Relaxed structures from a DFT study of the aqueous cleavage of the Si-N bond of Si(NH2)2F-NHSiH3 (a cluster model of silicon nitride) by HF; 3 further explicit waters

They can include metastable forms and fragments. Learned potentials proposed many of the starting structures.

The reactants' complex (2 F, 15 H, 3 N, 3 O and 2 Si atoms, singlet), relaxed in B3LYP-D4 in a continuum of water:
25
pbc="F F F"
N 1.912 0.984 -1.191
Si 0.234 0.954 -1.355
N -0.359 2.075 -0.061
F -0.366 1.663 -2.674
N -0.438 -0.576 -1.24
Si -1.841 -1.283 -1.992
F -0.001 1.049 2.26
O 2.299 -0.099 1.615
O 0.69 -2.317 0.897
O -1.433 -1.13 2.27
H 2.403 1.874 -1.091
H 2.475 0.325 -1.73
H 0.116 2.988 -0.071
H -0.216 1.657 0.937
H 0.031 -1.206 -0.564
H -1.473 -2.172 -3.124
H -2.705 -0.194 -2.502
H -2.57 -2.087 -0.983
H -1.364 2.277 -0.153
H 1.483 0.347 1.957
H 2.366 0.242 0.701
H 1.367 -1.653 1.157
H -0.095 -2.049 1.427
H -1.592 -1.392 3.189
H -0.921 -0.277 2.323

The products' complex (2 F, 15 H, 3 N, 3 O and 2 Si atoms, singlet), relaxed in B3LYP-D4 in a continuum of water:
25
pbc="F F F"
N -2.392 0.119 -2.22
Si -1.073 0.891 -0.994
N 0.214 1.797 0.131
F -0.338 1.638 -2.362
N 1.236 -0.157 2.189
Si 2.856 -0.624 1.782
F -2.105 2.245 -0.857
O -0.022 -0.491 -1.185
O -0.084 -2.5 0.574
O -1.864 0.173 0.362
H -2.349 -0.904 -2.222
H -3.348 0.378 -1.959
H -0.199 2.608 0.598
H 0.584 1.169 0.873
H 1.017 2.143 -0.402
H 3.749 0.507 2.137
H 3.357 -1.845 2.474
H 2.92 -0.875 0.321
H -2.252 0.426 -3.187
H 0 -1.831 -0.157
H 0.512 -0.857 2.012
H -0.67 -3.185 0.222
H 1.094 0.245 3.116
H -1.48 -0.671 0.638
H 0.637 -0.398 -1.885

An intermediate (2 F, 15 H, 3 N, 3 O and 2 Si atoms, singlet), relaxed in B3LYP-D4 in a continuum of water:
25
pbc="F F F"
N 2.19 -0.126 -0.576
Si 1.222 0.775 0.885
N 0.95 -0.76 1.654
F 0.46 1.602 2.171
N 0.141 1.483 -0.258
Si -1.241 2.459 0.104
F 2.643 1.559 1.198
O -2.057 -1.05 -1.507
O -1.76 -1.399 1.172
O 0.475 -1.807 -2.219
H 2.989 -0.668 -0.233
H 2.577 0.554 -1.238
H 1.491 -1.578 1.381
H -2.247 -0.714 1.656
H 0.24 1.24 -1.241
H -0.893 3.763 0.724
H -2.219 1.786 0.998
H -1.922 2.738 -1.189
H 1.595 -0.774 -1.13
H 0.84 -0.748 2.667
H 0.554 -2.752 -2.022
H -0.799 -1.179 1.325
H -2.751 -1.653 -1.813
H -0.46 -1.576 -1.988
H -2.019 -1.174 -0.523

An intermediate (2 F, 15 H, 3 N, 3 O and 2 Si atoms, singlet), relaxed in B3LYP-D4 in a continuum of water:
25
pbc="F F F"
N -0.5 -0.905 1.947
Si 0.614 -0.679 0.348
N 1.879 -0.606 -1.152
F 0.43 -2.359 0.046
N -0.788 -0.325 -0.693
Si -1.756 -1.435 -1.558
F 1.968 -1.049 1.348
O -1.375 2.212 1.763
O 0.893 2.812 -1.401
O 0.844 1.032 0.683
H -1.046 -0.059 2.142
H 0.046 -1.113 2.788
H 2.857 -0.665 -0.855
H 1.722 -1.374 -1.81
H -1.096 2.727 2.534
H -2.801 -0.67 -2.294
H -1.007 -2.236 -2.569
H -2.465 -2.427 -0.697
H -1.169 -1.67 1.829
H -0.535 1.87 1.37
H 0.092 2.62 -1.911
H 1.777 0.263 -1.683
H -1.048 0.654 -0.79
H 0.86 2.176 -0.645
H 1.603 1.207 1.257

An intermediate (2 F, 15 H, 3 N, 3 O and 2 Si atoms, singlet), relaxed in B3LYP-D4 in a continuum of water:
25
pbc="F F F"
N -1.614 0.916 -2.331
Si -0.536 0.22 -1.187
N 0.167 -1.394 -1.315
F 0.846 0.878 -2.011
N -0.092 1.171 0.271
Si 1.023 2.518 0.174
F -1.901 -0.455 -0.289
O 0.687 -0.511 2.131
O -1.628 -1.685 2.094
O 1.986 -2.059 0.597
H -2.604 0.694 -2.354
H -1.286 1.352 -3.186
H 0.726 -1.533 -2.158
H -0.5 -2.161 -1.244
H -0.932 1.418 0.804
H 0.927 3.24 1.471
H 2.414 2.033 0.021
H 0.716 3.492 -0.902
H -1.863 -1.269 1.232
H 1.305 -1.167 1.623
H 0.432 0.203 1.387
H -2.291 -1.369 2.727
H -0.19 -1.009 2.269
H 1.354 -1.814 -0.163
H 2.854 -1.71 0.34

An intermediate (2 F, 15 H, 3 N, 3 O and 2 Si atoms, singlet), relaxed in B3LYP-D4 in a continuum of water:
25
pbc="F F F"
N -0.6 -0.681 1.912
Si -0.65 -1.185 0.251
N -0.6 -2.722 -0.491
F -2.362 -1.174 0.255
N -0.72 0.242 -0.975
Si -0.401 -0.198 -2.706
F 1.082 -1.061 0.148
O 0.901 2.456 -0.141
O -0.58 2.132 2.179
O 3.077 0.77 0.358
H 0.261 -0.855 2.429
H -1.407 -0.912 2.489
H 0.265 -3.228 -0.652
H -1.429 -3.292 -0.618
H -1.653 0.67 -0.914
H 0.904 -0.878 -2.768
H -1.513 -1.054 -3.156
H -0.375 1.076 -3.456
H 2.422 0.04 0.353
H 1.743 1.993 0.066
H 0.407 2.464 0.713
H -1.49 2.449 2.076
H -0.64 1.141 2.078
H -0.058 1.007 -0.694
H 3.415 0.797 1.266

An intermediate (2 F, 15 H, 3 N, 3 O and 2 Si atoms, singlet), relaxed in B3LYP-D4 in a continuum of water:
25
pbc="F F F"
N -1.964 -0.833 1.231
Si -0.809 -0.005 -0.163
N 0.263 1.022 -1.209
F -2.254 0.754 -0.664
N -0.953 -1.432 -1.209
Si 0.053 -2.813 -1.234
F 0.484 -0.657 0.736
O 2.788 1.159 -0.35
O 1.697 2.253 1.848
O -0.72 1.476 1.191
H -2.153 -0.218 2.027
H -1.538 -1.684 1.604
H 1.831 1.075 -0.732
H 0.233 0.694 -2.175
H 3.241 1.793 -0.926
H 1.49 -2.523 -1.51
H -0.423 -3.728 -2.309
H 0.035 -3.583 0.044
H -2.867 -1.1 0.833
H 2.228 1.874 1.094
H 2.022 1.808 2.646
H -0.015 2.004 -1.239
H -1.662 -1.383 -1.937
H 0.206 1.775 1.466
H -1.216 2.27 0.937

An intermediate (2 F, 15 H, 3 N, 3 O and 2 Si atoms, singlet), relaxed in B3LYP-D4 in a continuum of water:
25
pbc="F F F"
N 0.219 -1.869 0.766
Si 0.927 -0.664 -0.551
N 1.606 0.462 -1.991
F 2.18 -1.748 -0.889
N -0.592 0.544 -0.304
Si -1.962 0.485 -1.458
F -0.049 -1.454 -1.724
O 0.622 1.345 2.821
O -1.384 -0.128 2.167
O 1.865 0.192 0.582
H -0.231 -2.685 0.343
H -0.483 -1.406 1.393
H 1.353 0.108 -2.919
H 1.303 1.44 -1.953
H 0.404 2.275 2.663
H -2.683 -0.788 -1.275
H -2.858 1.614 -1.107
H -1.473 0.67 -2.839
H 0.971 -2.221 1.364
H -0.243 0.831 2.651
H -0.998 0.349 0.681
H 2.629 0.483 -1.951
H -0.239 1.505 -0.226
H -2.305 0.027 2.418
H 1.419 0.631 1.339

An intermediate (2 F, 15 H, 3 N, 3 O and 2 Si atoms, singlet), relaxed in B3LYP-D4 in a continuum of water:
25
pbc="F F F"
N -2.384 -0.999 -0.252
Si -0.93 0.302 -0.007
N 0.135 -0.477 -1.238
F -1.648 1.272 -1.218
N 0.364 1.772 0.297
Si 1.765 1.419 1.37
F -1.936 1.081 1.155
O 0.045 -3.349 1.013
O 2.174 1.12 -2.11
O -0.215 -0.657 1.266
H -2.049 -1.961 -0.145
H -3.139 -0.868 0.428
H 0.527 -1.372 -0.947
H -0.335 -0.635 -2.13
H 0.721 2.066 -0.621
H 2.661 2.6 1.296
H 2.481 0.231 0.878
H 1.272 1.273 2.752
H -2.809 -0.932 -1.182
H 0.719 -3.486 0.331
H 1.436 0.49 -1.819
H 1.933 1.386 -3.009
H -0.16 2.578 0.657
H -0.607 -0.491 2.134
H -0.022 -2.364 1.102
